Relaxed structures from a DFT study of interstitial S at the 30° Shockley partial in Si (Fd-3m)

They can include metastable forms and reference structures, such as a clean host or a free molecule. Learned potentials proposed many of the starting structures, and made any amorphous part.

The defect in the perfect supercell (SSi576, charge +2), relaxed in r2SCAN:
577
Lattice="20.0042 -18.8602 0 20.0042 18.8602 0 0 0 15.3993" pbc="T T T"
Si 20.014 -16.499 0.001
Si 22.237 -15.719 0.001
Si 15.568 -13.354 0
Si 22.238 -13.352 0
Si 17.79 -12.571 0
Si 24.461 -12.563 0.014
Si 11.118 -10.218 0
Si 17.79 -10.212 -0.001
Si 13.342 -9.439 0.001
Si 20.011 -9.426 0
Si 26.61 -9.247 0.049
Si 13.344 -7.082 0.001
Si 20.011 -7.066 0
Si 8.893 -6.302 0.002
Si 15.564 -6.292 0.002
Si 22.23 -6.275 0.003
Si 28.902 -6.218 0.014
Si 8.895 -3.946 0.002
Si 15.564 -3.933 0.002
Si 22.229 -3.915 0.002
Si 28.899 -3.872 0.012
Si 35.571 -3.916 0.002
Si 4.441 -3.17 0.004
Si 11.122 -3.175 0.004
Si 17.784 -3.144 0.002
Si 24.447 -3.119 0.004
Si 31.129 -3.109 0.006
Si 4.439 -0.817 0.003
Si 11.125 -0.822 0.007
Si 17.783 -0.784 0.002
Si 24.448 -0.764 0.002
Si 31.125 -0.756 0.004
Si 37.793 -0.779 0.002
Si 0.007 -0.001 0.003
Si 6.662 -0.049 0.006
Si 13.339 -0.015 0.004
Si 20.003 0.004 0.003
Si 26.672 0.016 0.003
Si 33.351 0.017 0.003
Si 6.668 2.3 0.011
Si 13.335 2.345 0.003
Si 20.001 2.363 0.002
Si 26.672 2.372 0.001
Si 33.349 2.372 0.002
Si 15.553 3.14 0.003
Si 22.222 3.15 0.003
Si 35.573 3.149 0.001
Si 28.896 3.151 0.002
Si 15.548 5.501 -0.001
Si 22.221 5.507 0.001
Si 28.896 5.507 0.001
Si 11.079 6.263 -0.001
Si 17.77 6.285 0.002
Si 24.445 6.288 0.002
Si 31.12 6.286 0.001
Si 17.772 8.645 -0.001
Si 24.447 8.645 0.001
Si 13.323 9.438 0.003
Si 19.995 9.426 0.001
Si 26.671 9.424 0.002
Si 13.344 11.807 0.003
Si 19.999 11.784 0.001
Si 26.673 11.78 0.001
Si 15.565 12.582 0.005
Si 22.222 12.562 0.002
Si 22.222 14.918 0.001
Si 17.788 15.72 0.004
Si 26.645 -6.924 0.051
Si 8.94 2.917 0.077
Si 8.931 5.217 0.08
Si 18.9 -15.716 1.926
Si 18.9 -13.356 1.924
Si 25.566 -13.376 1.927
Si 14.454 -12.576 1.926
Si 21.122 -12.572 1.925
Si 14.456 -10.219 1.924
Si 21.122 -10.209 1.924
Si 27.791 -10.221 1.859
Si 16.677 -9.432 1.926
Si 23.344 -9.422 1.922
Si 30.006 -9.418 1.906
Si 10.007 -7.082 1.926
Si 16.677 -7.072 1.925
Si 23.343 -7.055 1.928
Si 30.006 -7.055 1.921
Si 12.232 -6.305 1.928
Si 18.898 -6.285 1.927
Si 32.23 -6.274 1.926
Si 5.557 -3.946 1.928
Si 12.234 -3.949 1.929
Si 18.897 -3.925 1.926
Si 32.233 -3.914 1.926
Si 7.781 -3.171 1.931
Si 14.452 -3.154 1.928
Si 21.116 -3.136 1.928
Si 27.782 -3.106 1.938
Si 34.456 -3.136 1.928
Si 1.115 -0.79 1.926
Si 7.785 -0.817 1.933
Si 14.452 -0.794 1.929
Si 21.116 -0.777 1.927
Si 27.784 -0.754 1.932
Si 34.457 -0.776 1.926
Si 3.337 -0.012 1.927
Si 16.67 -0.002 1.928
Si 23.335 0.014 1.93
Si 30.01 0.019 1.931
Si 36.68 0.003 1.927
Si 3.339 2.348 1.925
Si 16.667 2.358 1.927
Si 23.335 2.371 1.927
Si 30.01 2.374 1.928
Si 36.682 2.362 1.925
Si 5.562 3.123 1.925
Si 12.23 3.123 1.934
Si 18.888 3.145 1.928
Si 25.558 3.152 1.928
Si 32.234 3.15 1.928
Si 12.219 5.492 1.917
Si 18.885 5.504 1.926
Si 25.558 5.508 1.926
Si 32.234 5.507 1.926
Si 7.781 6.251 1.877
Si 14.439 6.284 1.927
Si 21.107 6.289 1.927
Si 27.782 6.287 1.927
Si 14.441 8.647 1.923
Si 21.109 8.646 1.925
Si 27.784 8.643 1.926
Si 16.664 9.43 1.927
Si 23.333 9.426 1.927
Si 30.008 9.422 1.927
Si 16.672 11.791 1.927
Si 23.335 11.782 1.926
Si 18.893 12.572 1.928
Si 25.559 12.559 1.928
Si 18.896 14.932 1.927
Si 21.118 15.711 1.928
Si 25.541 -6.201 1.972
Si 25.55 -3.861 1.95
Si 10.028 -0.096 1.963
Si 10.049 2.236 1.995
Si 20.01 -16.503 3.849
Si 22.233 -15.722 3.85
Si 15.565 -13.359 3.849
Si 22.232 -13.361 3.847
Si 17.787 -12.574 3.85
Si 24.454 -12.577 3.847
Si 17.789 -10.215 3.849
Si 24.461 -10.215 3.84
Si 26.687 -9.44 3.811
Si 13.346 -7.086 3.849
Si 26.677 -7.069 3.845
Si 28.895 -6.275 3.849
Si 8.888 5.491 3.824
Si 11.109 6.281 3.843
Si 11.105 8.645 3.835
Si 13.328 9.431 3.848
Si 13.334 11.793 3.848
Si 11.118 -10.218 3.85
Si 13.343 -9.442 3.85
Si 20.01 -9.428 3.85
Si 20.008 -7.068 3.852
Si 8.893 -6.304 3.853
Si 15.564 -6.293 3.852
Si 22.228 -6.279 3.853
Si 8.897 -3.949 3.855
Si 15.565 -3.933 3.852
Si 22.227 -3.917 3.853
Si 28.895 -3.914 3.851
Si 35.565 -3.925 3.851
Si 4.448 -3.154 3.852
Si 11.128 -3.192 3.867
Si 17.784 -3.144 3.852
Si 24.439 -3.105 3.872
Si 31.119 -3.134 3.852
Si 4.449 -0.795 3.851
Si 11.137 -0.845 3.879
Si 17.783 -0.784 3.852
Si 24.443 -0.753 3.862
Si 31.12 -0.774 3.851
Si 37.79 -0.784 3.85
Si 0.004 -0.003 3.851
Si 6.673 -0.017 3.853
Si 13.342 -0.015 3.858
Si 20.002 0.005 3.853
Si 26.669 0.02 3.857
Si 33.343 0.005 3.852
Si 6.674 2.342 3.85
Si 13.342 2.348 3.857
Si 20.001 2.364 3.852
Si 26.671 2.375 3.854
Si 33.345 2.364 3.85
Si 8.897 3.122 3.851
Si 15.559 3.14 3.856
Si 35.569 3.143 3.851
Si 22.22 3.153 3.852
Si 28.895 3.152 3.853
Si 15.552 5.502 3.852
Si 22.219 5.51 3.851
Si 28.896 5.508 3.851
Si 17.774 6.287 3.853
Si 24.443 6.289 3.852
Si 31.12 6.285 3.852
Si 17.776 8.647 3.851
Si 24.446 8.645 3.851
Si 19.998 9.429 3.852
Si 26.67 9.423 3.852
Si 20.004 11.788 3.852
Si 26.673 11.779 3.852
Si 15.557 12.575 3.851
Si 22.226 12.569 3.853
Si 22.229 14.927 3.851
Si 17.783 15.716 3.852
Si 18.898 -15.719 5.775
Si 18.898 -13.359 5.773
Si 25.566 -13.365 5.769
Si 14.453 -12.578 5.775
Si 21.12 -12.575 5.772
Si 14.455 -10.221 5.775
Si 21.125 -10.215 5.771
Si 27.784 -10.219 5.752
Si 16.675 -9.434 5.775
Si 23.348 -9.43 5.769
Si 10.008 -7.085 5.776
Si 16.676 -7.074 5.776
Si 23.345 -7.069 5.773
Si 30.005 -7.067 5.771
Si 12.236 -6.319 5.779
Si 18.896 -6.286 5.777
Si 25.567 -6.286 5.775
Si 32.228 -6.283 5.775
Si 12.243 -3.969 5.781
Si 5.56 -3.938 5.776
Si 18.895 -3.925 5.777
Si 25.563 -3.92 5.775
Si 32.23 -3.922 5.775
Si 7.784 -3.16 5.777
Si 14.454 -3.154 5.779
Si 21.114 -3.137 5.778
Si 27.783 -3.131 5.776
Si 34.453 -3.141 5.776
Si 1.115 -0.788 5.775
Si 7.785 -0.801 5.776
Si 14.455 -0.792 5.78
Si 21.114 -0.776 5.777
Si 27.784 -0.772 5.775
Si 34.455 -0.781 5.775
Si 3.338 -0.008 5.776
Si 10.009 -0.022 5.778
Si 16.673 -0.002 5.779
Si 23.329 0.026 5.781
Si 30.007 0.008 5.777
Si 36.678 -0.001 5.776
Si 10.006 2.343 5.776
Si 3.34 2.352 5.774
Si 16.671 2.359 5.779
Si 23.331 2.38 5.778
Si 30.008 2.366 5.775
Si 36.68 2.359 5.774
Si 5.562 3.134 5.774
Si 12.224 3.138 5.778
Si 18.89 3.146 5.779
Si 32.232 3.145 5.776
Si 25.556 3.156 5.778
Si 12.215 5.5 5.776
Si 18.884 5.506 5.779
Si 25.557 5.511 5.776
Si 32.233 5.503 5.775
Si 7.784 6.276 5.76
Si 14.438 6.286 5.777
Si 21.107 6.29 5.779
Si 27.782 6.288 5.777
Si 14.439 8.647 5.774
Si 21.109 8.648 5.777
Si 27.784 8.643 5.776
Si 10 9.431 5.766
Si 16.663 9.43 5.776
Si 23.333 9.428 5.777
Si 30.008 9.42 5.777
Si 16.667 11.79 5.775
Si 23.338 11.786 5.776
Si 18.89 12.572 5.777
Si 25.562 12.565 5.777
Si 18.894 14.932 5.775
Si 21.117 15.712 5.777
Si 20.009 -16.504 7.699
Si 22.232 -15.723 7.699
Si 15.565 -13.359 7.699
Si 22.23 -13.362 7.696
Si 17.787 -12.575 7.699
Si 24.451 -12.579 7.694
Si 11.118 -10.219 7.7
Si 17.789 -10.216 7.698
Si 24.456 -10.217 7.696
Si 13.343 -9.444 7.702
Si 20.011 -9.43 7.696
Si 26.679 -9.437 7.688
Si 13.347 -7.089 7.703
Si 20.011 -7.069 7.699
Si 26.677 -7.068 7.701
Si 8.893 -6.302 7.701
Si 15.564 -6.294 7.702
Si 22.232 -6.282 7.699
Si 28.896 -6.276 7.697
Si 8.896 -3.946 7.699
Si 15.565 -3.934 7.702
Si 22.229 -3.921 7.699
Si 28.895 -3.915 7.698
Si 35.564 -3.925 7.7
Si 4.448 -3.154 7.701
Si 11.125 -3.18 7.693
Si 17.784 -3.144 7.703
Si 24.445 -3.119 7.69
Si 31.119 -3.135 7.7
Si 4.449 -0.795 7.699
Si 11.13 -0.828 7.685
Si 17.784 -0.784 7.703
Si 24.446 -0.763 7.695
Si 31.12 -0.775 7.699
Si 37.789 -0.785 7.699
Si 0.003 -0.004 7.7
Si 6.673 -0.016 7.7
Si 13.339 -0.007 7.703
Si 20.002 0.005 7.703
Si 26.669 0.017 7.697
Si 33.343 0.004 7.7
Si 6.673 2.344 7.697
Si 13.336 2.357 7.704
Si 20.001 2.365 7.703
Si 26.671 2.373 7.698
Si 33.345 2.363 7.7
Si 8.896 3.123 7.702
Si 15.555 3.143 7.703
Si 35.568 3.142 7.7
Si 22.22 3.155 7.705
Si 28.895 3.15 7.7
Si 8.89 5.491 7.692
Si 15.543 5.505 7.707
Si 22.22 5.511 7.703
Si 28.896 5.506 7.7
Si 11.108 6.285 7.707
Si 17.768 6.288 7.705
Si 24.444 6.29 7.703
Si 31.12 6.284 7.701
Si 11.108 8.647 7.694
Si 17.771 8.647 7.703
Si 24.447 8.646 7.701
Si 13.33 9.432 7.701
Si 19.995 9.429 7.703
Si 26.671 9.424 7.701
Si 13.334 11.793 7.7
Si 20.003 11.788 7.7
Si 26.674 11.781 7.7
Si 15.557 12.575 7.701
Si 22.226 12.569 7.701
Si 22.229 14.927 7.7
Si 17.783 15.716 7.701
Si 18.899 -15.718 9.625
Si 18.898 -13.358 9.623
Si 25.557 -13.376 9.615
Si 14.454 -12.577 9.626
Si 21.12 -12.575 9.622
Si 14.456 -10.221 9.625
Si 21.12 -10.213 9.621
Si 27.801 -10.226 9.612
Si 16.677 -9.433 9.624
Si 23.342 -9.427 9.62
Si 30.01 -9.415 9.62
Si 10.007 -7.082 9.625
Si 16.678 -7.074 9.625
Si 23.345 -7.062 9.624
Si 30.007 -7.053 9.623
Si 12.231 -6.305 9.625
Si 18.898 -6.286 9.625
Si 32.23 -6.275 9.626
Si 25.554 -6.235 9.603
Si 5.557 -3.943 9.623
Si 12.234 -3.95 9.623
Si 18.897 -3.926 9.625
Si 25.557 -3.885 9.612
Si 32.232 -3.915 9.624
Si 7.781 -3.167 9.624
Si 14.451 -3.153 9.626
Si 21.117 -3.137 9.625
Si 27.783 -3.112 9.616
Si 34.455 -3.137 9.626
Si 1.114 -0.79 9.623
Si 7.784 -0.812 9.62
Si 14.451 -0.792 9.625
Si 21.116 -0.777 9.625
Si 27.784 -0.758 9.62
Si 34.456 -0.777 9.624
Si 10.02 -0.07 9.605
Si 3.337 -0.012 9.625
Si 16.669 -0.001 9.628
Si 23.335 0.013 9.624
Si 30.009 0.016 9.623
Si 36.679 0.001 9.625
Si 3.337 2.347 9.623
Si 10.032 2.272 9.584
Si 16.666 2.359 9.628
Si 23.335 2.371 9.625
Si 30.009 2.372 9.623
Si 36.681 2.361 9.624
Si 5.56 3.124 9.623
Si 12.222 3.14 9.631
Si 18.887 3.145 9.628
Si 32.233 3.149 9.625
Si 25.558 3.151 9.626
Si 18.884 5.505 9.627
Si 25.559 5.508 9.625
Si 32.234 5.505 9.624
Si 7.77 6.262 9.622
Si 14.425 6.287 9.635
Si 21.106 6.29 9.628
Si 27.783 6.287 9.626
Si 21.109 8.647 9.626
Si 27.784 8.643 9.625
Si 14.431 8.65 9.633
Si 16.657 9.431 9.63
Si 23.333 9.427 9.627
Si 30.008 9.422 9.626
Si 16.67 11.791 9.624
Si 23.336 11.784 9.625
Si 18.892 12.572 9.626
Si 25.56 12.561 9.625
Si 18.895 14.931 9.624
Si 21.117 15.711 9.625
Si 12.195 5.511 9.652
Si 20.011 -16.503 11.549
Si 15.568 -13.356 11.55
Si 22.232 -13.361 11.546
Si 17.79 -12.572 11.55
Si 24.455 -12.577 11.538
Si 11.118 -10.218 11.549
Si 17.788 -10.213 11.548
Si 20.009 -9.426 11.546
Si 26.631 -9.342 11.454
Si 13.344 -7.082 11.55
Si 20.011 -7.066 11.549
Si 26.664 -6.99 11.523
Si 22.23 -6.276 11.548
Si 28.905 -6.23 11.54
Si 8.895 -3.946 11.549
Si 22.23 -3.916 11.548
Si 28.897 -3.881 11.539
Si 35.568 -3.918 11.549
Si 4.443 -3.165 11.55
Si 11.122 -3.176 11.549
Si 24.446 -3.118 11.546
Si 31.127 -3.114 11.548
Si 4.441 -0.811 11.548
Si 11.126 -0.824 11.544
Si 24.448 -0.763 11.548
Si 31.124 -0.761 11.547
Si 37.792 -0.781 11.548
Si 0.005 -0.003 11.549
Si 6.665 -0.039 11.548
Si 26.672 0.016 11.55
Si 33.349 0.014 11.55
Si 6.666 2.313 11.541
Si 26.672 2.372 11.55
Si 33.348 2.37 11.549
Si 8.921 2.995 11.5
Si 8.903 5.319 11.463
Si 28.896 5.507 11.55
Si 26.673 11.78 11.55
Si 15.562 12.579 11.549
Si 22.224 14.921 11.549
Si 17.786 15.718 11.549
Si 22.235 -15.725 11.551
Si 24.446 -10.211 11.551
Si 13.342 -9.439 11.55
Si 8.893 -6.302 11.55
Si 15.564 -6.292 11.55
Si 15.564 -3.933 11.55
Si 17.784 -3.144 11.551
Si 17.783 -0.784 11.551
Si 13.338 -0.014 11.551
Si 20.003 0.004 11.552
Si 13.334 2.348 11.551
Si 20.001 2.363 11.551
Si 15.552 3.141 11.554
Si 22.222 3.15 11.551
Si 35.572 3.147 11.55
Si 28.896 3.15 11.551
Si 15.545 5.502 11.554
Si 22.221 5.507 11.55
Si 11.06 6.291 11.586
Si 17.769 6.286 11.553
Si 24.445 6.288 11.551
Si 31.12 6.286 11.55
Si 17.772 8.646 11.551
Si 24.447 8.645 11.55
Si 11.07 8.679 11.57
Si 13.31 9.436 11.559
Si 19.995 9.428 11.552
Si 26.671 9.424 11.551
Si 13.339 11.805 11.551
Si 20 11.786 11.55
Si 22.223 12.564 11.551
Si 18.907 -15.709 13.475
Si 18.906 -13.351 13.474
Si 25.465 -13.449 13.478
Si 14.454 -12.575 13.475
Si 21.127 -12.568 13.474
Si 14.455 -10.218 13.474
Si 21.12 -10.208 13.47
Si 27.771 -9.545 13.453
Si 16.676 -9.431 13.475
Si 23.335 -9.412 13.47
Si 30.096 -9.147 13.465
Si 10.006 -7.081 13.475
Si 16.677 -7.072 13.474
Si 23.342 -7.052 13.473
Si 30.097 -6.848 13.477
Si 12.231 -6.305 13.476
Si 18.898 -6.285 13.475
Si 25.555 -6.242 13.474
Si 32.313 -6.168 13.479
Si 5.556 -3.945 13.475
Si 12.234 -3.949 13.475
Si 18.897 -3.925 13.475
Si 25.559 -3.89 13.471
Si 32.275 -3.836 13.476
Si 7.781 -3.168 13.476
Si 14.451 -3.153 13.476
Si 21.117 -3.136 13.476
Si 27.786 -3.117 13.475
Si 34.49 -3.091 13.477
Si 1.101 -0.806 13.475
Si 7.782 -0.813 13.475
Si 14.451 -0.794 13.476
Si 21.116 -0.777 13.475
Si 27.785 -0.762 13.475
Si 34.476 -0.744 13.475
Si 10.015 -0.058 13.473
Si 3.322 -0.043 13.477
Si 16.67 -0.003 13.477
Si 23.335 0.014 13.476
Si 30.01 0.015 13.476
Si 36.696 0.021 13.476
Si 3.314 2.306 13.475
Si 10.018 2.289 13.473
Si 16.667 2.358 13.476
Si 23.335 2.371 13.475
Si 30.01 2.371 13.475
Si 36.691 2.375 13.474
Si 5.532 3.06 13.477
Si 12.22 3.125 13.478
Si 18.888 3.144 13.477
Si 32.234 3.149 13.476
Si 25.558 3.151 13.476
Si 12.206 5.488 13.483
Si 18.885 5.503 13.476
Si 25.559 5.508 13.475
Si 32.234 5.506 13.475
Si 7.761 5.614 13.468
Si 14.426 6.285 13.478
Si 21.108 6.287 13.476
Si 27.783 6.287 13.476
Si 14.432 8.648 13.477
Si 21.109 8.645 13.475
Si 27.784 8.643 13.475
Si 16.657 9.427 13.475
Si 23.333 9.425 13.476
Si 30.008 9.422 13.476
Si 16.665 11.788 13.475
Si 23.336 11.782 13.475
Si 18.887 12.567 13.476
Si 25.56 12.56 13.476
Si 18.888 14.925 13.475
Si 21.109 15.699 13.476
S 8.618 7.465 13.963
Si 24.453 -10.191 15.385
Si 11.093 8.667 15.37
